Relaxed structures: FeSr on amorphous Al2O3

The learned potential PET-MAD made the oxide and the electrode by melting and quenching. DFT then relaxed the atoms toward forces of 0.1 eV/Å.

A periodic stack of oxide and electrode (Al58Fe18O87Sr18), relaxed in r2SCAN:
181
Lattice="10.5 0 0 0 10.5 0 0 0 26.0113" pbc="T T T"
Al 3.006 6.002 0.138
O 6.356 3.369 0.32
O 9.187 4.733 0.417
Al 0.583 0.603 0.511
O 3.688 4.224 0.514
O 4.202 1.371 0.63
Al 5.971 1.668 0.561
O 6.45 5.856 0.556
O 1.927 9.9 0.728
Al 3.769 10.118 0.805
Al 3.017 2.662 0.915
O 1.327 6.057 1.023
Al 1.278 7.964 1.011
Al 7.509 4.543 1.095
Al 5.914 7.567 1.11
O 4.213 6.877 1.29
O 9.949 8.066 1.269
Al 10.325 5.395 1.634
O 5.146 9.41 1.681
O 0.081 1.214 2.086
O 6.432 1.21 2.192
O 2.6 2.509 2.647
O 6.834 7.8 2.635
O 2.171 8.059 2.601
O 7.64 3.903 2.725
O 9.095 6.135 2.725
O 8.421 9.743 2.657
O 0.48 4.19 2.759
Al 6.576 9.917 2.779
Al 3.553 6.888 2.944
Al 8.684 7.926 2.923
Al 0.841 2.494 3.136
O 3.041 5.262 3.313
Al 9.523 0.477 3.428
Al 6.811 2.472 3.41
Al 3.464 3.602 3.834
Al 8.399 5 4.035
O 8.057 1.449 4.094
Al 1.526 8.569 4.137
O 5.156 2.863 4.184
Al 1.224 5.103 4.23
O 4.475 7.517 4.305
O 0.129 9.645 4.285
O 10.43 1.839 4.465
Al 6.325 7.599 4.5
O 6.808 5.793 4.589
O 6.369 9.587 4.553
O 8.345 7.804 4.715
O 1.299 6.879 4.762
O 2.145 3.782 5.027
O 10.007 4.992 4.965
O 2.659 9.305 5.263
O 7.902 3.671 5.384
Al 8.987 2.136 5.542
Al 5.249 2.28 5.954
Al 7.236 10.221 6.024
O 8.951 0.346 6.126
Al 3.914 8.112 6.085
Al 10.428 9.919 6.096
Al 6.78 4.962 6.158
O 3.648 1.705 6.291
Al 8.576 7.582 6.442
Al 2.88 0.15 6.475
O 6.472 1.211 6.566
Al 1.125 6.951 6.552
Al 9.759 4.664 6.701
O 10.31 8.196 6.697
O 5.544 3.847 6.792
O 1.136 0.403 6.947
O 9.798 2.886 7.029
O 8.297 5.819 6.987
O 2.776 7.099 7.085
O 7.549 8.83 7.129
Sr 3.02 4.136 7.331
O 0.653 5.492 7.383
O 3.937 9.58 7.428
Al 0.467 1.834 8.117
Sr 5.713 8.252 8.572
Sr 6.702 2.619 8.887
Sr 2.147 6.807 9.67
Sr 3.528 0.259 9.774
Sr 7.905 6.077 10.572
Sr 9.098 9.952 10.75
Fe 4.785 5.355 10.751
Sr 1.602 3.149 11.081
Fe 4.924 7.343 11.48
Fe 6.02 1.068 11.57
Fe 4.523 2.583 11.607
Fe 6.034 4.042 11.728
Fe 5.855 9.288 11.763
Sr 8.78 2.765 12.665
Sr 2.437 9.038 12.794
Fe 6.329 6.699 12.999
Fe 7.447 8.559 13.116
Fe 7.274 0.254 13.285
Fe 3.6 1.754 13.344
Fe 4.939 0.111 13.367
Fe 6.778 4.721 13.611
Fe 5.689 2.397 13.684
Sr 3.75 5.164 13.68
Sr 9.705 6.263 13.691
Fe 5.181 8.321 13.948
Fe 7.502 1.366 15.114
Fe 6.259 9.673 15.073
Sr 9.742 9.953 15.053
Fe 6.934 3.371 15.248
Fe 5.429 1.108 15.495
Sr 6.802 6.687 16.263
Sr 3.381 9.432 16.493
Sr 10.296 3.041 16.666
Sr 4.512 3.235 17.244
Sr 7.11 0.665 18.2
Al 0.041 0.296 18.288
O 3.612 8.245 18.727
O 0.267 2.058 18.886
O 6.606 6.976 18.888
O 1.747 4.94 19.082
O 0.796 9.28 19.076
O 9.04 10.138 19.097
Al 4.986 7.413 19.448
O 6.019 2.777 19.54
O 4.525 5.509 19.69
O 9.611 6.897 19.652
Al 2.268 8.724 19.759
Al 0.572 5.926 19.883
Al 7.846 6.719 20.114
Al 9.701 8.812 20.053
Al 5.822 4.403 20.233
Al 2.99 4.711 20.31
Al 0.658 2.777 20.43
O 1.777 7.173 20.542
O 5.302 8.699 20.723
O 2.458 3.002 20.764
O 7.17 0.504 20.925
O 8.059 8.243 20.996
O 0.151 4.534 21.09
O 7.162 5.296 21.082
O 2.578 9.891 21.103
Al 6.045 1.946 21.174
O 10.367 1.488 21.494
Al 6.836 9.341 21.547
O 4.948 3.595 21.654
O 10.425 9.193 21.666
O 4.616 0.977 21.758
Al 8.615 1.238 21.855
Al 4.242 9.609 21.901
O 3.142 5.425 22.008
Al 1.111 0.031 22.13
Al 3.415 2.246 22.092
O 7.515 2.688 22.065
Al 2.355 6.966 22.201
Al 7.367 4.363 22.681
Al 0.045 5.081 22.77
O 2.014 1.379 22.932
O 0.734 6.715 22.922
O 3.398 8.217 22.877
O 5.856 9.447 23.027
O 8.537 0.179 23.215
Al 4.313 4.679 23.188
Al 10.415 8.348 23.251
O 8.902 4.83 23.438
O 3.418 3.204 23.661
O 1.234 9.505 23.735
O 6.035 4.568 23.835
O 0.675 3.988 24.07
Al 1.828 2.624 24.191
O 9.288 7.932 24.431
Al 2.742 8.833 24.421
O 4.051 5.731 24.676
Al 8.454 0.82 24.804
Al 5.987 9.576 24.767
Al 9.543 3.95 24.883
O 9.021 2.381 25.056
O 4.21 9.563 25.16
O 6.707 0.641 25.323
O 2.255 7.605 25.535
Al 5.345 4.755 25.591
O 9.559 10.361 25.849
O 1.624 2.046 25.884
O 6.986 8.52 25.886
Al 8.892 8.649 25.918

A periodic stack of oxide and electrode (Al58Fe18O87Sr18), relaxed in r2SCAN:
181
Lattice="10.5 0 0 0 10.5 0 0 0 25.6816" pbc="T T T"
O 4.785 2.076 0.154
O 10.444 7.051 0.158
O 5.96 9.924 0.235
O 6.969 3.818 0.38
O 4.176 4.979 0.398
Al 5.973 8.233 0.393
O 0.638 1.255 0.594
Al 0.901 3.015 0.621
O 7.706 7.742 0.719
Al 5.319 3.683 0.785
Al 5.787 0.863 1.095
Al 2.589 4.951 1.189
O 0.613 9.255 1.291
Al 8.134 3.058 1.382
O 9.889 3.562 1.379
O 4.713 7.775 1.475
O 7.52 1.34 1.575
O 2.383 3.248 1.729
Al 0.468 7.565 1.927
O 1.79 6.269 2.038
Al 0.826 0.284 2.144
Al 7.86 7.32 2.446
O 9.442 6.521 2.517
O 4.805 0.96 2.598
O 5.134 3.629 2.599
Al 8.2 0.223 2.813
Al 3.484 2.322 2.827
Al 9.716 4.765 2.76
O 2.38 0.641 2.898
O 8.07 4.058 2.902
O 6.425 6.375 3.018
Al 4.798 7.248 3.087
O 9.908 0.584 3.159
O 7.778 8.961 3.199
Al 6.459 4.596 3.413
Al 3.839 10.336 3.589
O 0.656 4.673 3.817
O 3.733 6.044 3.846
O 0.908 7.808 3.833
Al 1.816 6.232 3.875
O 4.442 8.727 4.12
O 7.697 0.972 4.312
O 2.893 2.904 4.467
Al 1.23 3.405 4.96
Al 9.42 0.857 5.102
O 6.773 4.548 5.142
Al 7.881 8.764 5.051
O 3.965 0.626 5.166
O 9.436 9.533 5.294
O 10.386 2.313 5.356
O 7.897 7.122 5.426
Al 0.451 8.588 5.454
O 2.07 6.032 5.633
Al 3.801 5.794 5.665
Al 6.875 0.88 5.864
Al 3.923 2.378 5.908
Al 4.895 8.711 5.934
O 6.477 9.594 5.861
O 1.442 9.912 5.983
Al 7.929 5.596 6.17
O 4.857 7.004 6.319
O 5.754 2.173 6.369
O 4.267 4.206 6.373
O 9.53 4.937 6.444
Al 2.88 0.105 6.527
Al 6.002 3.937 6.602
O 8.405 1.063 6.68
O 1.266 3.919 6.667
O 0.29 7.492 6.805
Al 0.702 5.761 6.87
Al 10.086 3.237 7.053
O 3.093 1.679 7.313
O 3.943 9.406 7.257
O 6.943 5.026 7.604
Sr 1.613 8.144 8.847
Sr 9.064 0.672 8.88
Sr 5.404 6.853 8.857
Sr 2.453 3.698 8.951
Sr 4.833 0.649 9.061
Sr 8.014 4.244 9.81
Fe 3.403 6.248 11.333
Fe 4.868 8.936 11.268
Fe 5.213 4.944 11.363
Fe 3.733 2.098 11.473
Fe 7.405 1.854 11.73
Fe 2.7 8.364 11.706
Fe 3.314 0.01 11.79
Sr 7.965 8.799 11.787
Fe 5.622 0.543 11.906
Fe 3.124 4.037 11.933
Fe 5.679 3.025 12.021
Fe 5.317 7.07 12.128
Sr 0.379 2.046 12.176
Fe 7.257 5.74 12.427
Sr 0.329 5.755 12.593
Fe 7.674 3.815 13.038
Fe 3.638 7.86 13.459
Fe 4.993 9.517 13.508
Fe 6.251 7.857 14.003
Sr 0.848 9.22 14.034
Sr 3.572 1.788 14.319
Fe 7.961 6.529 14.267
Sr 5.007 5.144 14.389
Sr 7.285 1 14.451
Fe 8.467 4.666 14.986
Sr 4.142 8.787 16.4
Sr 10.384 2.163 16.601
Sr 1.387 5.851 16.579
Sr 7.776 8.002 17.182
Al 9.041 4.84 17.487
Sr 6.303 3.773 17.651
O 8.818 3.205 18.459
O 1.74 7.341 18.557
O 4.414 7.358 18.582
O 6.051 9.645 18.638
O 2.486 4.779 18.749
O 5.937 2 19.137
O 0.768 2.212 19.174
Al 3.103 6.347 19.163
O 3.079 9.82 19.291
O 0.504 10.114 19.317
Al 4.681 8.883 19.414
O 8.917 8.118 19.48
Al 1.615 8.774 19.471
Al 6.675 0.511 19.56
O 8.486 0.631 19.572
O 3.207 2.208 19.618
Al 2.004 0.821 19.71
Al 9.507 2.183 19.699
Al 1.945 3.475 19.735
Al 9.124 6.35 19.741
O 5.436 4.494 19.956
Al 4.782 2.833 20.131
Al 9.419 9.671 20.068
O 10.486 6.003 20.853
O 2.98 6.471 20.973
O 4.939 8.514 21.078
Al 6.585 4.873 21.241
O 8.163 5.654 21.157
O 1.302 8.501 21.229
O 6.121 0.409 21.255
O 9.859 2.325 21.433
O 1.699 0.697 21.477
O 1.882 3.57 21.563
Al 1.326 6.78 21.599
O 4.631 2.829 21.92
O 9.488 9.765 21.863
O 7.071 3.293 21.976
Al 4.305 7.064 21.997
O 5.91 6.278 22.176
Al 0.751 9.899 22.337
Al 1.063 2.103 22.426
Al 5.332 9.668 22.426
Al 6.093 1.774 22.463
Al 9.514 5.649 22.509
Al 8.645 2.776 22.66
Al 3.296 3.72 22.695
O 6.919 8.995 23.076
O 0.698 6.266 23.164
Al 8.367 10.118 23.25
O 7.775 1.298 23.256
O 3.748 5.352 23.264
Al 6.866 7.221 23.322
O 4.038 8.409 23.251
O 4.957 0.663 23.406
O 9.455 4.119 23.355
O 0.31 0.913 23.559
O 8.55 6.872 23.687
O 2.629 2.462 23.782
O 1.167 9.053 23.865
Al 2.8 8.784 24.461
Al 3.735 1.247 24.554
O 5.753 7.033 24.733
O 9.242 9.552 24.73
Al 1.108 6.213 24.838
Al 4.199 6.165 24.765
Al 0.491 10.356 25.043
O 2.683 7.082 25.093
Al 9.027 7.823 25.163
O 2.855 10.376 25.177
O 1.419 4.604 25.545

A periodic stack of oxide and electrode (Al58Fe18O87Sr18), relaxed in r2SCAN:
181
Lattice="10.5 0 0 0 10.5 0 0 0 26.8605" pbc="T T T"
O 4.732 3.055 0.144
O 8.068 9.893 0.136
Al 3.91 1.487 0.192
O 5.874 7.837 0.321
Al 9.551 5.583 0.431
O 5.161 0.155 0.582
Al 2.356 6.117 0.585
O 8.989 3.852 0.685
Al 6.29 3.501 0.783
Al 4.441 8.916 0.779
Al 9.847 9.878 0.753
Al 6.846 0.316 1.004
O 10.01 1.084 1.022
O 8.409 6.704 0.962
O 7.267 2.036 1.059
O 1.365 9.744 1.123
O 0.653 5.611 1.161
Al 6.79 6.719 1.435
O 3.226 7.5 1.363
Al 1.406 1.282 1.538
O 5.924 5.111 1.662
Al 9.039 2.387 1.751
O 3.278 1.616 2.045
O 2.793 4.995 2.185
O 0.686 2.83 2.259
O 9.761 8.97 2.281
Al 1.117 4.523 2.523
O 4.387 9.247 2.642
O 7.07 10.067 2.65
Al 4.449 5.091 2.706
Al 0.903 9.408 2.878
Al 3.386 7.857 3.044
O 7.092 7.397 3.114
Al 8.238 8.788 3.122
O 1.029 0.593 3.3
O 8.481 2.257 3.412
Al 3.922 2.21 3.574
O 4.481 6.614 3.658
Al 5.579 10.032 3.675
O 4.833 3.802 3.845
O 1.864 8.226 3.88
O 5.432 1.268 4.046
Al 0.772 2.274 4.056
O 0.38 4.294 4.126
Al 7.175 1.919 4.527
Al 5.936 7.225 4.468
O 2.502 2.688 4.592
O 8.997 9.136 4.678
O 5.771 8.876 4.998
O 10.436 1.585 5.496
Al 5.472 4.199 5.525
O 6.264 5.84 5.514
Al 9.325 0.22 5.565
O 2.117 5.732 5.584
Al 1.7 7.46 5.587
O 7.671 0.686 5.66
Al 0.193 5.104 5.688
O 10.478 6.934 5.665
O 6.897 3.181 5.784
Al 2.604 4.027 5.888
Al 9.37 8.174 6.115
O 9.013 4.861 6.303
O 4.161 3.963 6.576
O 1.046 3.75 6.742
Al 7.574 5.889 6.702
O 1.897 8.562 6.909
O 9.847 9.669 6.935
O 8.02 7.529 6.994
Al 8.093 3.498 7.144
Al 0.302 2.181 7.16
Sr 6.567 9.677 7.204
O 9.212 2.422 7.876
O 1.126 0.924 8.046
O 7.247 4.804 8.053
Al 0.84 9.582 8.072
Sr 3.244 7.617 8.847
Sr 9.423 6.485 9.187
Sr 3.014 0.986 9.625
Sr 9.686 1.246 10.247
Sr 6.163 5.067 10.33
Fe 0.911 8.66 10.492
Sr 2.278 4.603 10.967
Sr 6.459 9.547 11.332
Fe 9.564 8.689 11.451
Fe 3.319 9.049 11.505
Fe 0.08 6.46 11.78
Fe 8.246 7.101 11.97
Fe 4.372 7.3 11.965
Fe 1.514 10.158 12.112
Fe 1.935 7.485 12.209
Fe 1.347 1.783 12.467
Fe 0.113 3.5 12.517
Fe 6.258 7.072 12.944
Fe 9.061 9.821 13.221
Fe 9.88 1.369 13.349
Sr 4.171 1.569 13.253
Fe 0.196 8.234 13.425
Sr 7.916 4.048 13.526
Fe 0.406 5.345 13.48
Fe 9.212 6.782 13.872
Fe 7.725 8.32 14.004
Fe 0.676 10.315 14.102
Sr 3.81 5.287 14.22
Sr 3.723 8.908 14.546
Sr 0.874 2.922 15.432
Sr 7.974 0.427 15.744
Sr 0.518 7.133 16.283
Sr 7.34 6.58 16.676
O 9.283 6.933 17.927
Sr 4.4 2.485 18.111
Sr 0.988 0.421 18.572
Al 0.533 4.084 18.61
Al 10.054 7.166 19.419
O 0.814 5.694 19.52
O 0.612 8.593 19.528
O 3.559 4.191 19.947
O 9.502 0.605 20.022
O 2.919 1.259 19.987
O 0.756 2.809 19.985
O 6.549 5.844 20.417
O 8.565 3.592 20.65
O 8.728 7.96 20.618
Al 9.659 2.25 20.67
Al 2.236 5.601 20.721
Al 2.514 2.822 20.792
Al 4.948 5.043 20.765
Al 4.082 0.171 20.877
O 3.108 9.041 20.984
Al 9.181 9.713 21.046
Al 1.422 8.598 21.07
O 3.882 6.358 21.27
Al 7.47 4.603 21.443
Al 7.251 7.229 21.362
O 1.396 6.938 21.67
O 5.865 3.883 21.837
O 1.886 4.237 21.839
O 5.949 8.249 21.972
O 0.242 9.525 22.045
Al 4.138 7.996 22.075
O 7.905 10.213 22.172
O 3.538 2.454 22.267
O 9.721 1.943 22.44
O 7.884 6.011 22.573
O 4.415 10.271 22.709
Al 6.205 10.013 22.757
Al 5.203 2.583 22.955
Al 0.93 6.145 23.171
O 6.545 1.431 23.34
O 10.158 4.926 23.293
Al 8.36 1.14 23.398
Al 2.768 3.781 23.392
Al 10.286 3.185 23.596
O 10.348 7.481 23.809
O 3.486 8.058 23.753
Al 0.11 9.312 23.803
O 2.377 5.496 23.921
O 1.44 2.695 24.145
Al 8.945 6.307 24.052
O 4.42 3.664 24.191
O 9.139 10.236 24.33
Al 4.078 9.759 24.506
O 8.897 2.632 24.633
O 5.872 9.287 24.558
O 1.461 10.076 24.715
O 5.14 6.299 24.927
O 7.866 7.584 24.924
Al 2.062 1.268 25.046
Al 3.287 6.63 24.954
O 3.803 0.981 25.097
Al 6.127 7.679 25.323
Al 8.595 9.064 25.542
O 9.198 5.338 25.554
Al 4.885 4.512 25.665
Al 8.377 3.788 25.824
O 6.69 4.19 26.031
O 1.858 7.18 26.01
O 10.248 8.862 26.214
O 3.48 9.142 26.165
O 3.452 5.314 26.345
Al 1.651 8.921 26.291
O 2.066 1.591 26.763
